Relaxed structures from a DFT study of an O vacancy near the interface of orthorhombic Hf0.5Zr0.5O2(100) on amorphous SiO2

They can include metastable forms and reference structures, such as a clean host or a free molecule. Learned potentials proposed many of the starting structures, and made any amorphous part.

A periodic cell (Hf25O173Si37Zr25, charge +2), relaxed in r2SCAN:
260
Lattice="11.3069 0 0 0.0483 11.343 0 0 0 25.8547" pbc="T T T"
O 9.679 8.021 0.03
O 11.189 10.271 0.048
O 6.722 1.091 0.136
O 2.847 6.043 0.065
O 9.308 1.884 0.24
O 0.369 6.836 0.239
O 4.947 7.676 0.221
O 4.881 4.147 0.348
O 7.268 8.868 0.257
O 2.442 10.966 0.362
Zr 2.401 1.861 0.95
Zr 9.106 4.148 0.896
Hf 1.092 5.032 0.933
Hf 3.573 9.374 1.087
Zr 11.294 8.611 1.218
Hf 5.901 2.802 1.315
Zr 4.626 5.863 1.253
Zr 6.836 10.723 1.262
Hf 10.452 0.626 1.423
Hf 8.216 7.417 1.401
O 8.794 10.766 1.737
O 4.243 1.625 1.752
O 10.911 3.73 1.782
O 6.574 6.218 1.835
O 1.881 8.474 1.85
O 0.929 1.108 2.435
O 7.674 3.348 2.374
O 2.012 3.427 2.424
O 5.315 10.11 2.386
O 3.152 5.604 2.588
O 8.884 5.63 2.558
O 9.894 7.95 2.569
O 6.478 1.052 2.724
O 4.163 7.935 2.66
O 11.03 10.259 2.691
O 0.673 6.182 2.881
O 5.267 4.068 2.96
O 7.478 8.7 2.962
O 3.01 10.75 2.998
O 9.78 1.66 3.079
Zr 4.601 0.542 3.61
Zr 0.248 2.88 3.592
Zr 7.047 5.14 3.621
Zr 2.421 7.357 3.603
Zr 9.263 9.72 3.724
Hf 7.944 1.844 3.994
Hf 3.418 4.107 3.982
Hf 10.291 6.327 4.003
Hf 5.649 8.613 3.956
Hf 1.258 10.911 3.971
O 3.491 2.02 4.432
O 10.329 4.269 4.491
O 5.82 6.554 4.457
O 1.247 8.821 4.483
O 8.094 11.137 4.514
O 0.506 1.31 5.009
O 7.294 3.581 5.028
O 5.065 10.364 5.014
O 2.758 5.837 5.087
O 9.57 8.117 5.061
O 1.673 3.586 5.212
O 8.465 5.857 5.21
O 6.174 1.324 5.314
O 3.943 8.107 5.267
O 10.718 10.406 5.275
O 9.167 2.043 5.742
O 4.684 4.277 5.689
O 0.193 6.549 5.694
O 6.968 8.841 5.669
O 2.482 11.111 5.7
Zr 2.306 1.833 6.269
Zr 9.107 4.107 6.283
Zr 4.577 6.364 6.268
Zr 0.075 8.655 6.264
Zr 6.857 10.919 6.276
Hf 10.365 0.66 6.6
Hf 5.856 2.908 6.638
Hf 1.362 5.159 6.637
Hf 8.125 7.454 6.585
Hf 3.654 9.708 6.603
O 10.953 4.001 7.149
O 6.427 6.269 7.106
O 1.924 8.596 7.133
O 4.142 1.765 7.172
O 8.682 10.86 7.175
O 0.825 1.156 7.584
O 9.894 7.983 7.65
O 5.406 10.261 7.643
O 7.624 3.46 7.701
O 3.14 5.686 7.682
O 8.777 5.721 7.845
O 11.038 10.244 7.841
O 2.001 3.416 7.924
O 4.276 8.014 7.883
O 6.543 1.182 7.966
O 0.75 6.296 8.336
O 7.519 8.598 8.338
O 9.773 1.775 8.424
O 5.239 3.991 8.405
O 3.067 10.848 8.378
Zr 4.759 0.663 8.941
Zr 0.185 2.916 8.941
Zr 6.941 5.248 8.899
Zr 2.499 7.469 8.873
Zr 9.224 9.77 8.892
Hf 1.221 10.85 9.14
Hf 10.207 6.459 9.177
Hf 7.942 1.949 9.333
Hf 3.422 4.086 9.327
Hf 5.708 8.732 9.287
O 5.701 6.642 9.698
O 1.214 8.799 9.678
O 10.294 4.389 9.798
O 3.562 2.006 9.998
O 8.298 11.302 9.999
O 0.675 1.244 10.102
O 5.187 10.492 10.235
O 2.744 5.873 10.258
O 9.6 8.195 10.262
O 7.305 3.721 10.388
O 8.409 6.012 10.428
O 10.725 10.425 10.404
O 6.195 1.472 10.617
O 1.609 3.596 10.607
O 3.889 8.252 10.603
O 4.656 4.336 11.045
O 11.327 6.601 11.009
O 7.016 8.958 10.981
O 9.172 2.232 11.158
O 2.278 10.845 11.153
Zr 2.222 1.56 11.487
Zr 9.042 4.305 11.48
Zr 4.482 6.446 11.456
Zr 0.13 8.707 11.46
Hf 9.967 0.435 11.707
Zr 6.739 10.977 11.681
Hf 1.269 5.334 11.817
Hf 8.243 7.585 11.866
Hf 5.887 3.043 12.048
O 6.406 6.415 12.194
O 10.912 4.051 12.431
O 1.796 8.273 12.384
Hf 3.338 9.519 12.365
O 0.28 1.505 12.633
O 8.455 11.118 12.634
O 3.017 5.875 12.845
O 9.914 8.183 12.931
O 3.466 1.01 13
O 10.951 10.37 13.043
O 6.078 1.278 13.136
O 8.787 5.8 13.065
O 5.156 10.393 13.102
O 1.977 3.308 13.211
O 7.419 3.802 13.169
O 4.62 7.778 13.234
Si 0.368 2.948 13.286
O 4.593 3.463 13.59
Si 6.112 7.281 13.608
O 7.315 8.309 13.59
Si 4.796 0.511 13.791
O 0.804 5.858 13.789
Si 7.729 5.12 14.106
Si 10.34 9.27 14.071
Si 2.28 6.16 14.329
O 2.699 9.904 14.294
Si 3.215 3.547 14.367
O 6.474 6.038 14.646
O 11.209 2.929 14.794
O 0.296 8.748 14.931
O 2.901 4.913 15.172
O 2.503 7.452 15.271
Si 1.864 8.946 15.252
O 9.233 9.488 15.256
O 4.752 0.634 15.427
O 2.924 2.414 15.499
O 8.509 4.726 15.505
Si 10.901 2.79 16.287
Si 4.132 1.808 16.379
O 9.467 7.053 16.381
O 9.679 1.803 16.59
O 5.228 3.01 16.604
Si 9.187 8.656 16.642
Si 9.238 5.496 16.707
O 1.743 9.53 16.844
O 10.552 4.395 16.968
O 7.782 8.914 17.436
O 0.703 2.656 17.466
O 10.432 9.161 17.593
O 7.623 2.856 17.66
Si 0.547 9.845 17.836
O 3.618 1.41 17.885
Si 6.122 3.395 17.885
Si 8.87 1.945 18.008
O 6.205 4.983 18.22
O 8.746 5.387 18.225
O 0.307 0.043 18.404
Si 11.134 3.61 18.461
O 8.505 0.526 18.632
Si 7.099 8.738 18.916
O 9.887 2.769 19.031
Si 7.408 5.648 19.103
O 5.564 2.585 19.158
O 5.498 8.937 19.19
O 7.356 7.218 19.339
Si 4.179 1.783 19.378
O 0.634 4.497 19.425
O 0.887 9.469 19.544
O 1.438 6.956 19.643
O 7.826 9.753 19.95
Si 0.271 11.035 20.005
O 4.514 0.415 20.142
Si 8.567 11.161 20.094
O 3.267 2.664 20.417
O 7.565 4.942 20.524
Si 1.253 5.556 20.451
Si 1.653 8.305 20.491
O 3.173 8.773 20.529
O 10.098 10.862 20.531
Si 4.801 8.748 20.663
O 2.696 5.123 20.94
O 1.127 0.397 21.078
O 7.927 0.84 21.164
O 5.133 4.311 21.225
O 5.272 7.386 21.38
Si 3.609 3.901 21.458
O 0.207 5.745 21.647
Si 4.684 0.094 21.729
O 5.227 9.91 21.701
Si 6.623 4.548 21.782
O 0.806 8.254 21.862
O 7.263 3.185 22.327
Si 7.246 1.588 22.42
O 3.281 0.254 22.457
O 5.724 1.063 22.479
Si 1.736 0.62 22.596
Si 0.384 6.911 22.776
O 6.54 5.715 22.894
Si 5.53 6.987 22.944
O 3.38 3.709 23.044
O 1.448 2.129 23.081
O 1.651 6.588 23.672
O 4.135 6.682 23.663
O 10.361 6.925 23.66
O 1.159 10.925 23.664
O 8.087 1.276 23.765
O 6.228 8.206 23.764
Si 2.508 2.868 24.134
Si 2.867 7.066 24.642
O 3.303 1.744 24.945
O 2.74 8.588 25.14
Si 7.932 1.893 25.246
Si 10.183 6.505 25.252
Si 5.892 8.7 25.257
Si 1.122 11.111 25.268
O 1.848 3.613 25.457
O 10.687 4.862 25.47
O 7.455 3.41 25.554
O 5.226 10.134 25.612
O 0.576 1.245 25.754
O 8.63 5.938 25.783

A periodic cell (Hf25O173Si37Zr25, charge +2), relaxed in HSE06:
260
Lattice="11.3069 0 0 0.0483 11.343 0 0 0 25.8547" pbc="T T T"
O 2.856 6.016 0.077
O 9.687 7.992 0.059
O 11.212 10.229 0.083
O 6.74 1.067 0.168
O 4.962 7.649 0.243
O 9.319 1.872 0.258
O 0.376 6.816 0.261
O 7.276 8.855 0.272
O 4.908 4.149 0.37
O 2.454 10.95 0.386
Zr 9.11 4.132 0.922
Zr 2.393 1.83 0.967
Hf 1.097 5.012 0.959
Hf 3.58 9.351 1.109
Hf 5.904 2.788 1.335
Zr 4.629 5.843 1.273
Zr 11.295 8.573 1.251
Zr 6.836 10.698 1.287
Hf 10.45 0.595 1.439
Hf 8.212 7.396 1.419
O 4.232 1.631 1.776
O 10.904 3.74 1.82
O 8.786 10.756 1.764
O 6.567 6.21 1.87
O 1.877 8.474 1.879
O 0.92 1.09 2.447
O 7.67 3.337 2.393
O 1.998 3.4 2.442
O 5.313 10.098 2.404
O 3.142 5.586 2.591
O 8.871 5.615 2.581
O 9.882 7.935 2.589
O 6.466 1.034 2.74
O 4.154 7.918 2.68
O 11.017 10.233 2.712
O 0.673 6.199 2.896
O 5.268 4.072 2.971
O 7.477 8.704 2.969
O 3.014 10.755 3.016
O 9.785 1.653 3.087
Zr 4.594 0.525 3.62
Zr 0.238 2.856 3.604
Zr 7.041 5.123 3.638
Zr 2.414 7.336 3.612
Zr 9.256 9.7 3.74
Hf 7.944 1.824 4.008
Hf 3.415 4.088 3.991
Hf 10.286 6.309 4.021
Hf 5.648 8.597 3.973
Hf 1.256 10.888 3.985
O 3.511 2.008 4.457
O 10.347 4.259 4.515
O 5.836 6.545 4.482
O 1.264 8.806 4.508
O 8.111 11.125 4.537
O 0.511 1.291 5.014
O 7.299 3.567 5.036
O 5.067 10.354 5.022
O 2.76 5.821 5.088
O 9.571 8.102 5.072
O 1.677 3.561 5.222
O 8.47 5.834 5.225
O 6.19 1.304 5.332
O 3.954 8.085 5.286
O 10.722 10.382 5.287
O 9.178 2.041 5.745
O 4.69 4.277 5.692
O 0.198 6.548 5.701
O 6.978 8.841 5.673
O 2.487 11.107 5.707
Zr 2.304 1.812 6.272
Zr 9.105 4.089 6.29
Zr 4.575 6.343 6.274
Zr 0.073 8.637 6.272
Zr 6.857 10.901 6.283
Hf 10.36 0.643 6.607
Hf 5.851 2.892 6.646
Hf 1.357 5.143 6.641
Hf 8.12 7.439 6.595
Hf 3.649 9.692 6.612
O 6.416 6.272 7.123
O 4.131 1.77 7.189
O 10.942 4.004 7.167
O 1.912 8.6 7.152
O 8.673 10.861 7.196
O 0.819 1.15 7.58
O 5.401 10.254 7.641
O 7.619 3.452 7.701
O 3.132 5.681 7.678
O 9.891 7.973 7.655
O 11.027 10.232 7.847
O 1.988 3.408 7.929
O 8.762 5.711 7.851
O 4.258 8.006 7.897
O 6.525 1.175 7.974
O 0.751 6.294 8.334
O 7.522 8.6 8.339
O 9.776 1.775 8.424
O 5.241 3.996 8.403
O 3.068 10.85 8.376
Zr 4.749 0.649 8.94
Zr 0.182 2.898 8.937
Zr 6.934 5.234 8.899
Zr 2.488 7.453 8.873
Zr 9.225 9.754 8.892
Hf 1.221 10.829 9.144
Hf 10.204 6.439 9.179
Hf 7.938 1.932 9.333
Hf 3.42 4.067 9.328
Hf 5.707 8.719 9.288
O 5.71 6.633 9.705
O 1.221 8.786 9.691
O 10.304 4.375 9.81
O 3.574 1.994 10.013
O 8.319 11.291 10.01
O 0.687 1.234 10.089
O 5.199 10.486 10.222
O 2.747 5.86 10.251
O 9.596 8.18 10.259
O 7.308 3.709 10.38
O 8.413 5.989 10.427
O 10.727 10.405 10.405
O 6.205 1.456 10.615
O 1.613 3.577 10.606
O 3.889 8.234 10.607
O 4.66 4.336 11.037
O 11.332 6.593 11.001
O 7.016 8.957 10.981
O 2.287 10.844 11.147
O 9.166 2.225 11.152
Zr 4.478 6.433 11.446
Zr 2.212 1.543 11.483
Zr 9.037 4.286 11.472
Zr 0.113 8.688 11.455
Hf 9.94 0.416 11.7
Zr 6.724 10.969 11.679
Hf 1.261 5.312 11.811
Hf 8.23 7.569 11.859
Hf 5.879 3.03 12.038
O 6.395 6.404 12.188
O 10.899 4.033 12.434
O 1.769 8.279 12.386
Hf 3.323 9.498 12.368
O 0.271 1.493 12.613
O 8.424 11.127 12.634
O 3.006 5.869 12.828
O 9.905 8.166 12.926
O 3.439 1 13.004
O 8.773 5.781 13.049
O 10.915 10.354 13.035
O 6.052 1.267 13.121
O 5.137 10.393 13.085
O 1.958 3.291 13.216
O 7.407 3.793 13.158
O 4.613 7.761 13.222
Si 0.352 2.926 13.285
O 4.572 3.442 13.57
Si 6.102 7.267 13.598
O 7.303 8.291 13.581
Si 4.773 0.505 13.781
O 0.804 5.834 13.777
Si 7.715 5.111 14.091
Si 10.327 9.251 14.068
Si 2.276 6.142 14.314
O 2.699 9.88 14.301
Si 3.205 3.53 14.359
O 6.461 6.025 14.633
O 11.182 2.881 14.79
O 0.287 8.749 14.928
O 2.903 4.901 15.155
O 2.485 7.43 15.262
Si 1.856 8.927 15.251
O 9.222 9.458 15.257
O 4.741 0.628 15.417
O 2.918 2.408 15.5
O 8.493 4.731 15.493
Si 10.869 2.771 16.284
Si 4.123 1.795 16.376
O 9.463 7.039 16.401
O 9.65 1.786 16.596
O 5.213 2.998 16.599
Si 9.183 8.641 16.649
Si 9.216 5.485 16.705
O 1.736 9.499 16.846
O 10.522 4.375 16.961
O 7.782 8.9 17.448
O 0.667 2.644 17.464
O 10.43 9.154 17.589
O 7.594 2.839 17.658
Si 0.548 9.819 17.842
O 3.617 1.392 17.881
Si 6.099 3.391 17.879
Si 8.841 1.935 18.011
O 6.186 4.977 18.212
O 8.72 5.367 18.219
O 0.325 0.012 18.421
Si 11.1 3.6 18.455
O 8.481 0.523 18.65
Si 7.092 8.723 18.924
O 9.856 2.763 19.025
Si 7.386 5.634 19.101
O 5.536 2.595 19.155
O 5.491 8.911 19.199
O 7.351 7.203 19.341
Si 4.17 1.77 19.376
O 0.584 4.484 19.431
O 0.876 9.432 19.549
O 1.416 6.92 19.652
O 7.806 9.745 19.956
Si 0.267 10.994 20.016
O 4.526 0.411 20.143
Si 8.559 11.146 20.105
O 3.252 2.634 20.419
O 7.525 4.923 20.519
Si 1.23 5.524 20.459
Si 1.641 8.267 20.495
O 3.161 8.727 20.52
O 10.089 10.826 20.519
Si 4.785 8.723 20.667
O 2.674 5.079 20.926
O 1.105 0.342 21.11
O 7.948 0.818 21.193
O 5.106 4.276 21.266
O 5.264 7.375 21.398
Si 3.58 3.865 21.467
Si 4.678 0.083 21.728
O 0.211 5.714 21.675
O 5.189 9.892 21.701
Si 6.603 4.525 21.789
O 0.799 8.22 21.866
O 7.254 3.165 22.324
Si 7.249 1.569 22.435
O 3.278 0.267 22.453
O 5.735 1.027 22.484
Si 1.725 0.584 22.618
Si 0.388 6.887 22.796
O 6.535 5.7 22.893
O 3.32 3.674 23.046
Si 5.53 6.974 22.958
O 1.411 2.082 23.114
O 1.66 6.592 23.689
O 4.141 6.668 23.683
O 10.37 6.896 23.686
O 1.184 10.879 23.694
O 8.081 1.274 23.787
O 6.227 8.188 23.783
Si 2.471 2.835 24.153
Si 2.877 7.047 24.664
O 3.281 1.726 24.965
O 2.76 8.563 25.173
Si 7.94 1.875 25.273
Si 10.19 6.481 25.28
Si 5.898 8.677 25.278
Si 1.135 11.075 25.295
O 1.831 3.579 25.485
O 10.687 4.845 25.505
O 7.464 3.388 25.589
O 5.235 10.108 25.644
O 0.577 1.204 25.775
O 8.639 5.914 25.815

A periodic cell (Hf25O173Si37Zr25, charge +1, net moment 1 μB), relaxed in HSE06:
260
Lattice="11.3069 0 0 0.0483 11.343 0 0 0 25.8547" pbc="T T T"
O 9.695 7.992 0.033
O 2.861 6.025 0.069
O 11.216 10.24 0.087
O 6.742 1.084 0.18
O 0.382 6.82 0.25
O 4.966 7.671 0.248
O 9.317 1.899 0.28
O 7.281 8.87 0.266
O 4.895 4.156 0.388
O 2.463 10.958 0.389
Zr 9.113 4.148 0.943
Zr 2.398 1.849 0.961
Hf 1.104 5.018 0.955
Hf 3.58 9.343 1.089
Zr 11.294 8.576 1.241
Zr 4.626 5.861 1.273
Zr 6.832 10.71 1.291
Hf 10.451 0.609 1.448
Hf 5.904 2.803 1.355
Hf 8.214 7.406 1.407
O 4.229 1.642 1.782
O 10.909 3.755 1.835
O 8.783 10.771 1.765
O 6.57 6.216 1.866
O 1.876 8.484 1.873
O 7.671 3.349 2.417
O 2.001 3.414 2.443
O 5.306 10.11 2.403
O 0.919 1.105 2.456
O 3.14 5.6 2.593
O 8.871 5.63 2.588
O 9.877 7.948 2.577
O 4.152 7.93 2.679
O 11.016 10.243 2.713
O 6.461 1.047 2.75
O 0.671 6.221 2.899
O 5.268 4.084 2.986
O 7.472 8.716 2.963
O 3.008 10.768 3.033
O 9.784 1.664 3.098
Zr 4.583 0.536 3.625
Zr 0.239 2.869 3.615
Zr 7.04 5.139 3.649
Zr 2.411 7.353 3.617
Zr 9.251 9.713 3.74
Hf 7.94 1.838 4.022
Hf 3.413 4.104 4
Hf 10.286 6.324 4.027
Hf 5.645 8.613 3.976
Hf 1.249 10.903 3.994
O 3.507 2.025 4.465
O 10.346 4.275 4.523
O 5.832 6.561 4.482
O 1.26 8.82 4.51
O 8.106 11.136 4.539
O 0.506 1.306 5.027
O 7.294 3.584 5.05
O 5.064 10.37 5.027
O 2.756 5.839 5.091
O 9.569 8.116 5.069
O 1.675 3.578 5.232
O 8.468 5.849 5.232
O 6.19 1.321 5.345
O 3.952 8.103 5.289
O 10.719 10.397 5.292
O 4.683 4.294 5.702
O 0.195 6.563 5.707
O 6.975 8.855 5.673
O 2.481 11.124 5.717
O 9.174 2.057 5.753
Zr 2.297 1.828 6.287
Zr 9.099 4.106 6.304
Zr 4.567 6.361 6.286
Zr 0.069 8.653 6.283
Zr 6.849 10.916 6.295
Hf 10.356 0.658 6.621
Hf 8.113 7.454 6.604
Hf 3.642 9.707 6.624
Hf 5.844 2.909 6.662
Hf 1.352 5.16 6.656
O 6.411 6.284 7.127
O 4.121 1.787 7.197
O 10.935 4.023 7.178
O 1.907 8.611 7.155
O 8.668 10.876 7.196
O 0.815 1.167 7.597
O 5.393 10.271 7.647
O 7.612 3.471 7.713
O 3.126 5.702 7.683
O 9.884 7.989 7.655
O 1.978 3.43 7.946
O 8.758 5.726 7.86
O 4.25 8.023 7.903
O 11.022 10.25 7.854
O 6.511 1.196 7.985
O 0.744 6.312 8.342
O 7.512 8.612 8.339
O 9.768 1.797 8.427
O 5.231 4.007 8.417
O 3.059 10.864 8.386
Zr 6.926 5.254 8.921
Zr 2.483 7.464 8.892
Zr 9.214 9.77 8.902
Zr 4.735 0.673 8.96
Zr 0.173 2.915 8.955
Hf 10.198 6.453 9.195
Hf 1.214 10.848 9.165
Hf 7.927 1.955 9.349
Hf 5.698 8.735 9.302
Hf 3.416 4.072 9.36
O 5.695 6.649 9.708
O 1.211 8.8 9.693
O 10.315 4.394 9.836
O 3.543 2.002 10.025
O 8.296 11.309 9.992
O 0.653 1.25 10.112
O 5.189 10.507 10.228
O 2.732 5.867 10.263
O 9.593 8.193 10.259
O 7.303 3.734 10.399
O 8.409 6.006 10.427
O 10.71 10.418 10.403
O 6.195 1.486 10.629
O 1.606 3.58 10.636
O 3.883 8.252 10.615
O 11.319 6.603 11.023
O 7.014 8.98 10.974
O 9.156 2.243 11.149
O 4.662 4.35 11.052
O 2.255 10.864 11.156
Zr 2.17 1.578 11.526
Zr 9.034 4.306 11.5
Zr 4.455 6.448 11.47
Zr 0.106 8.704 11.468
Hf 9.96 0.447 11.702
Zr 6.727 10.99 11.679
Hf 1.224 5.301 11.853
Hf 8.221 7.586 11.869
Hf 5.891 3.063 12.083
O 6.38 6.423 12.18
O 1.769 8.295 12.379
Hf 3.306 9.532 12.381
O 10.866 4.029 12.506
O 0.254 1.522 12.631
O 8.434 11.148 12.617
O 2.983 5.866 12.841
O 9.884 8.218 12.929
O 3.427 0.978 13.002
O 8.771 5.817 13.029
O 10.939 10.38 13.016
O 6.046 1.281 13.126
O 5.144 10.397 13.079
O 7.433 3.821 13.197
O 4.605 7.754 13.243
O 1.903 3.293 13.276
Si 0.281 2.922 13.415
O 4.531 3.435 13.563
Si 6.101 7.26 13.608
O 7.289 8.303 13.58
Si 4.771 0.506 13.78
O 0.788 5.856 13.793
Si 7.785 5.139 14.146
Si 10.315 9.31 14.067
Si 2.26 6.141 14.339
O 2.687 9.885 14.308
Si 3.176 3.529 14.383
O 6.484 6.026 14.634
O 11.066 2.783 14.893
O 0.268 8.777 14.92
O 2.905 4.907 15.173
O 9.209 9.608 15.224
O 2.47 7.441 15.265
Si 1.835 8.933 15.257
O 4.742 0.612 15.41
O 2.912 2.378 15.497
O 8.62 4.842 15.503
Si 11.289 1.764 16.151
O 9.377 7.22 16.343
Si 4.132 1.786 16.369
O 9.759 1.397 16.588
O 5.188 3.012 16.551
Si 9.125 8.791 16.623
Si 9.377 5.644 16.695
O 1.726 9.485 16.852
O 10.815 4.957 16.995
O 0.713 2.662 17.293
O 7.617 2.76 17.382
O 7.724 9.064 17.421
O 10.381 9.291 17.566
Si 6.178 3.357 17.774
Si 0.538 9.848 17.835
O 3.667 1.369 17.878
Si 8.914 1.95 17.852
Si 11.159 3.786 18.076
O 6.223 4.935 18.144
O 8.714 5.475 18.149
O 0.407 0.037 18.444
O 8.473 0.674 18.723
O 9.872 2.975 18.667
Si 7.051 8.804 18.894
Si 7.387 5.681 19.011
O 5.644 2.563 19.079
O 7.258 7.257 19.23
O 5.454 8.999 19.208
Si 4.259 1.78 19.349
O 0.671 4.341 19.324
O 0.841 9.407 19.536
O 1.374 6.871 19.592
O 7.794 9.803 19.934
Si 0.283 10.99 20.023
Si 8.566 11.201 20.099
O 4.601 0.435 20.151
Si 1.202 5.428 20.347
O 3.333 2.644 20.379
Si 1.607 8.205 20.445
O 7.52 5.013 20.463
O 3.125 8.688 20.492
O 10.097 10.84 20.494
Si 4.747 8.749 20.661
O 2.659 5.076 20.895
O 1.119 0.313 21.132
O 5.113 4.325 21.229
O 7.986 0.801 21.263
Si 3.593 3.886 21.425
O 5.259 7.406 21.386
O 0.212 5.637 21.608
Si 4.693 0.115 21.738
Si 6.618 4.572 21.724
O 5.117 9.899 21.732
O 0.783 8.148 21.829
O 7.26 3.201 22.257
Si 7.261 1.61 22.436
O 3.295 0.346 22.453
O 5.757 1.04 22.511
Si 1.734 0.6 22.623
Si 0.391 6.8 22.736
O 6.545 5.723 22.862
Si 5.532 6.989 22.936
O 3.334 3.667 23.011
O 1.4 2.092 23.128
O 1.659 6.547 23.663
O 4.15 6.676 23.678
O 10.385 6.83 23.658
O 1.212 10.887 23.705
O 8.088 1.355 23.801
O 6.231 8.195 23.779
Si 2.483 2.852 24.134
Si 2.865 7.036 24.635
O 3.286 1.748 24.967
O 2.752 8.553 25.157
Si 7.937 1.908 25.294
Si 10.2 6.475 25.262
Si 5.903 8.69 25.269
Si 1.141 11.085 25.301
O 1.839 3.596 25.473
O 10.69 4.841 25.52
O 7.452 3.414 25.628
O 5.239 10.121 25.638
O 0.58 1.213 25.784
O 8.647 5.918 25.816
